Relaxed surfaces of Sc2Cr3O12 (R-3)

Miller indices refer to the conventional cell with roughly a = 9.1 Å, c = 23.3 Å. A slab's termination, or an adsorbate's site, needn't be the most stable one. Unless it was free, the lattice is the bulk crystal's, which may come from another functional.

A (01-12) slab (12 Cr, 48 O and 8 Sc atoms), relaxed in r2SCAN+rVV10:
68
Lattice="8.9919 0 0 0 9.4413 0 0 0 27.9253" pbc="T T F"
O 8.187 7.059 7.329
O 4.915 2.198 7.696
O 7.453 2.156 8.455
Cr 7.675 6.544 8.712
Cr 5.882 1.745 8.838
O 6.01 6.692 8.787
O 8.092 4.945 8.905
O 5.745 0.097 9.062
Sc 8.842 3.181 9.485
O 1.743 4.1 9.529
O 3.207 6.366 9.468
Sc 4.633 7.919 9.537
O 2.959 9.18 9.46
O 0.847 1.346 9.665
O 8.379 7.441 9.921
O 5.485 2.525 10.249
Cr 2.507 5.241 10.427
Cr 2 0.555 10.502
O 2.892 1.643 11.331
O 3.663 4.54 11.349
O 8.351 3.3 11.428
O 1.42 5.961 11.414
O 4.953 7.982 11.51
O 1.322 8.951 11.571
Sc 8.965 7.412 11.864
Sc 4.506 2.766 12
O 7.666 5.768 12.219
O 7.409 8.735 12.327
Cr 7.673 4.196 12.645
O 5.336 0.933 12.672
Cr 5.812 8.821 12.658
O 6.134 3.717 12.878
O 3.468 3.038 13.813
O 0.467 7.223 13.91
O 8.525 3.973 14.015
O 5.524 8.158 14.112
O 2.858 7.479 15.047
O 3.656 0.822 15.253
Cr 3.18 2.375 15.268
Cr 1.319 7 15.28
O 1.582 2.461 15.598
O 1.326 5.428 15.706
Sc 4.486 8.43 15.925
Sc 0.026 3.784 16.061
O 7.67 2.245 16.354
O 4.039 3.214 16.415
O 7.572 5.235 16.511
O 0.641 7.896 16.498
O 6.1 0.112 16.595
O 5.329 6.657 16.577
Cr 6.992 1.199 17.424
Cr 6.484 5.955 17.499
O 3.507 8.671 17.676
O 0.613 3.755 18.005
O 8.144 0.408 18.26
Sc 4.359 3.277 18.389
O 7.249 7.096 18.396
Sc 0.15 8.015 18.441
O 6.032 2.016 18.465
O 5.785 4.83 18.457
O 3.247 1.657 18.863
O 0.9 6.251 19.021
Cr 3.11 0.01 19.087
O 2.982 4.504 19.139
Cr 1.317 4.652 19.214
O 1.539 9.04 19.47
O 4.077 8.998 20.23
O 0.805 4.137 20.596

A (0001) slab (12 Cr, 48 O and 8 Sc atoms), relaxed in r2SCAN+rVV10 with the first 26 atoms held:
68
Lattice="8.9919 0 0 -4.496 7.7872 0 0 0 29.4712" pbc="T T F"
O 4.779 0.859 12.433
O 2.85 3.219 12.433
O 5.859 3.71 12.433
Cr 1.258 2.98 12.747
Cr -2.544 5.208 12.747
Cr 1.286 7.387 12.747
O 7.311 0.15 12.906
O 0.97 1.381 12.906
O 5.207 6.256 12.906
Sc 0 0 14.103
O 0.858 3.741 14.135
O -1.685 5.174 14.135
O 0.827 6.66 14.135
O 1.685 0.018 15.336
O 8.134 1.451 15.336
O 3.669 6.319 15.336
Sc 0 5.191 15.368
O -0.97 3.81 16.566
O 1.681 5.042 16.566
O -0.711 6.722 16.566
Cr -1.258 2.212 16.724
Cr 3.21 5.592 16.724
Cr -1.952 7.771 16.724
O 3.133 1.482 17.039
O 6.142 1.973 17.039
O 4.213 4.333 17.039
O 2.447 0.573 7.726
O 7.272 1.832 7.726
O 3.769 5.382 7.726
Cr 2.832 0.207 9.188
Cr 7.397 2.35 9.188
O -1.339 3.992 9.196
O 1.708 4.632 9.196
Cr 3.259 5.231 9.188
O -0.37 6.95 9.196
O -0.282 1.625 9.956
O 3.16 1.587 10.043
O 6.038 1.943 10.043
O 4.29 4.257 10.043
O 3.229 6.731 9.956
O -2.947 7.218 9.956
Sc 0 5.191 10.102
Sc 0 0 10.961
Sc 4.496 2.596 11.184
O 0.36 3.609 11.57
O -1.551 5.671 11.57
O 1.191 6.295 11.57
O -0.36 1.583 17.901
O 3.305 6.684 17.901
O -2.945 7.308 17.901
Sc 4.496 2.596 18.288
Sc 0 5.191 18.51
Sc 0 0 19.37
O 4.702 0.934 19.429
O 2.954 3.248 19.429
O 5.832 3.605 19.429
O 0.282 3.566 19.515
O -1.549 5.76 19.515
O 1.267 6.248 19.515
O 7.284 0.559 20.275
O 1.339 1.2 20.275
Cr 1.595 2.842 20.283
Cr -2.832 4.985 20.283
O 4.866 6.028 20.275
Cr 1.237 7.748 20.283
O 1.72 3.359 21.746
O -2.447 4.618 21.746
O 0.727 7.597 21.746

A (01-12) slab (18 Cr, 72 O and 12 Sc atoms), relaxed in r2SCAN+rVV10 with the first 38 atoms held:
102
Lattice="8.9919 0 0 0 9.4413 0 0 0 34.4295" pbc="T T F"
O 8.709 3.756 13.778
O 3.526 3.074 13.954
O 5.466 8.122 13.971
O 0.283 7.44 14.147
O 2.815 7.445 15
O 3.638 0.749 15.249
Cr 3.238 2.327 15.377
Cr 1.286 7.01 15.372
O 1.246 5.394 15.612
O 1.646 2.458 15.749
Sc 0 3.719 15.833
Sc 4.496 8.363 15.783
O 7.41 5.075 16.096
O 7.629 2.189 16.159
O 5.207 6.521 16.403
O 6.181 9.402 16.446
O 4.161 3.026 16.53
O 0.827 7.77 16.742
Cr 7.04 1.102 17.238
Cr 6.448 5.812 17.192
O 3.669 8.585 17.687
O 0.335 3.888 17.899
O 8.281 0.393 18.026
O 7.307 6.953 17.984
O 6.077 1.839 18.333
O 5.859 4.726 18.27
Sc 4.496 3.195 18.596
Sc 0 7.992 18.647
O 2.85 4.456 18.68
O 3.249 1.52 18.818
Cr 1.258 4.587 19.053
Cr 3.21 9.345 19.058
O 0.858 6.165 19.18
O 1.681 8.91 19.43
O 4.213 8.915 20.282
O 0.97 3.84 20.475
O 8.022 8.233 20.459
O 4.779 3.158 20.651
O 8.175 7.502 7.495
O 4.781 2.533 7.812
O 7.347 2.322 8.442
O 8.166 5.101 8.578
Cr 7.706 6.695 8.747
O 5.625 0.221 8.77
Cr 5.782 1.884 8.826
O 6.038 6.795 8.889
Sc 8.814 3.355 9.334
Sc 4.597 8.069 9.441
O 2.908 9.347 9.498
O 3.18 6.523 9.589
O 0.828 1.55 9.698
O 1.67 4.314 9.716
O 8.422 7.332 10.1
O 5.444 2.429 10.354
Cr 1.953 0.718 10.544
Cr 2.524 5.403 10.587
O 8.131 3.546 11.189
O 2.854 1.769 11.413
O 3.725 4.638 11.399
O 4.971 8.282 11.377
O 1.248 9.105 11.59
O 1.54 6.13 11.678
Sc 0.004 7.52 12.048
Sc 4.489 2.853 12.106
O 7.421 8.88 12.328
O 7.715 5.868 12.442
Cr 7.676 4.253 12.607
Cr 5.82 8.96 12.624
O 5.367 1.062 12.827
O 6.152 3.805 12.954
O 7.336 3.109 21.476
O 8.121 5.852 21.603
Cr 5.812 2.662 21.823
Cr 7.668 7.395 21.806
O 5.773 1.046 21.987
O 6.067 7.476 22.102
Sc 0.007 4.061 22.323
Sc 4.492 8.836 22.382
O 2.956 0.785 22.752
O 3.248 7.25 22.84
O 0.771 2.276 23.031
O 1.641 5.145 23.017
O 8.517 8.073 23.053
O 5.357 3.368 23.24
Cr 1.972 1.511 23.842
Cr 2.542 6.196 23.885
O 8.044 4.485 24.076
O 5.065 9.023 24.33
O 2.826 2.6 24.714
O 3.668 5.365 24.732
O 1.316 0.391 24.841
O 1.588 7.009 24.931
Sc 8.891 8.287 24.989
Sc 4.674 3.559 25.095
O 7.45 0.119 25.541
Cr 7.706 5.03 25.604
Cr 5.782 0.219 25.682
O 7.862 6.693 25.66
O 5.322 1.813 25.851
O 6.141 4.592 25.987
O 8.707 4.381 26.618
O 5.312 8.853 26.935
